Relaxed structures from a DFT study of a free-standing (01-12) film of 8 cation layers cut from α (corundum, R-3c) Al2O3; indexed on a 4.8 × 4.8 × 13.0 Å cell, at -2% biaxial strain, bare

They can include metastable forms, forms that only their symmetry keeps from distorting, and reference structures, such as a clean host or a free molecule. Many lattices were held, and may come from another functional. Learned potentials proposed many of the starting structures, and made any amorphous part.

A bulk crystal (Al2O3), relaxed in r2SCAN+rVV10 with the lattice of the film's plane held:
{"group": "C2/c", "cell": {"a": 8.274, "b": 4.655, "c": 5.015, "beta": 121.47}, "sites": [["Al", "8f", 0.1041, 0.249, 0.0559], ["O", "4e", 0, 0.0571, 0.25], ["O", "8f", 0.1536, 0.4032, 0.751]]}

A film (16 Al and 24 O atoms), relaxed in r2SCAN+rVV10:
40
Lattice="4.6546 0 0 0 5.0154 0 0 0 26.7" pbc="T T F"
O 3.929 0.373 7.014
O 3.067 2.88 7.014
Al 4.54 2.015 7.424
Al 2.456 4.523 7.424
O 1.431 0.956 7.974
O 0.91 3.464 7.974
Al 2.318 2.377 8.751
Al 0.023 4.884 8.751
O 3.946 1.635 9.185
O 3.049 4.142 9.185
O 1.618 2.449 10.48
O 0.723 4.957 10.48
Al 0.007 1.682 10.863
Al 2.334 4.19 10.863
O 3.234 0.595 11.6
O 3.762 3.103 11.6
Al 2.344 2.019 12.32
Al 4.652 4.527 12.32
O 0.725 1.253 12.665
O 1.617 3.76 12.665
O 3.052 2.103 14.035
O 3.944 4.61 14.035
Al 0.017 1.336 14.38
Al 2.324 3.844 14.38
O 1.435 0.252 15.1
O 0.906 2.76 15.1
Al 2.335 1.673 15.837
Al 0.007 4.181 15.837
O 3.946 0.906 16.22
O 3.05 3.414 16.22
O 1.619 1.72 17.515
O 0.722 4.228 17.515
Al 4.645 0.979 17.949
Al 2.351 3.486 17.949
O 3.758 2.399 18.726
O 3.238 4.907 18.726
Al 2.213 1.34 19.276
Al 0.129 3.848 19.276
O 0.74 0.475 19.686
O 1.602 2.983 19.686
